Relaxed surfaces of Hf5Ga2C3 (R-3m)

Miller indices refer to the conventional cell with roughly a = 3.3 Å, c = 50.2 Å. A slab's termination, or an adsorbate's site, needn't be the most stable one. Unless it was free, the lattice is the bulk crystal's, which may come from another functional.

A (0001) slab (3 C, 2 Ga and 5 Hf atoms), relaxed in RPBE with the first 5 atoms held:
10
Lattice="3.3168 0 0 -1.6584 2.8725 0 0 0 29.5209" pbc="T T F"
C 1.658 0.957 11.036
Hf 0 0 12.29
Ga 0 1.915 14.572
Hf 0 0 16.874
C 1.658 0.957 18.049
Ga 0 0 7.518
Hf 0 1.915 9.76
Hf 0 1.915 19.443
C 0 0 20.858
Hf 1.658 0.957 22.01

A (0001) slab with H added as an adsorbate (9 C, 6 Ga, 1 H and 15 Hf atoms), relaxed in RPBE with the first 21 atoms held:
31
Lattice="0 5.745 0 -4.9753 2.8725 0 0 0 29.5209" pbc="T T F"
Ga 0 0 6.268
Ga -1.658 2.872 6.268
Ga -3.317 5.745 6.268
Hf -3.317 1.915 8.51
Hf 0 1.915 8.51
Hf -1.658 4.787 8.51
C -1.658 0.957 9.786
C -3.317 3.83 9.786
C 0 3.83 9.786
Hf 0 0 11.04
Hf -1.658 2.872 11.04
Hf -3.317 5.745 11.04
Ga -3.317 1.915 13.322
Ga 0 1.915 13.322
Ga -1.658 4.787 13.322
Hf 0 0 15.624
Hf -1.658 2.872 15.624
Hf -3.317 5.745 15.624
C -1.658 0.957 16.799
C -3.317 3.83 16.799
C 0 3.83 16.799
Hf -3.317 1.915 18.186
Hf 0 1.915 18.197
Hf -1.658 4.787 18.197
C -4.966 2.867 19.605
C -1.668 2.867 19.605
C -3.317 5.756 19.605
Hf -1.679 0.97 20.76
Hf -3.317 3.806 20.76
Hf -4.954 6.715 20.76
H -3.317 1.915 21.785

A (0001) slab with H added as an adsorbate (9 C, 6 Ga, 1 H and 15 Hf atoms), relaxed in RPBE with the first 21 atoms held:
31
Lattice="0 5.745 0 -4.9753 2.8725 0 0 0 29.5209" pbc="T T F"
Ga 0 0 6.268
Ga -1.658 2.872 6.268
Ga -3.317 5.745 6.268
Hf -3.317 1.915 8.51
Hf 0 1.915 8.51
Hf -1.658 4.787 8.51
C -1.658 0.957 9.786
C -3.317 3.83 9.786
C 0 3.83 9.786
Hf 0 0 11.04
Hf -1.658 2.872 11.04
Hf -3.317 5.745 11.04
Ga -3.317 1.915 13.322
Ga 0 1.915 13.322
Ga -1.658 4.787 13.322
Hf 0 0 15.624
Hf -1.658 2.872 15.624
Hf -3.317 5.745 15.624
C -1.658 0.957 16.799
C -3.317 3.83 16.799
C 0 3.83 16.799
Hf -3.307 1.909 18.195
Hf 0 1.926 18.196
Hf -1.668 4.782 18.196
C 0 0 19.509
C -1.658 2.872 19.634
C -3.316 5.744 19.634
Hf -1.602 0.925 20.777
Hf -3.373 3.796 20.777
Hf -4.974 6.768 20.777
H -4.972 2.871 21.981
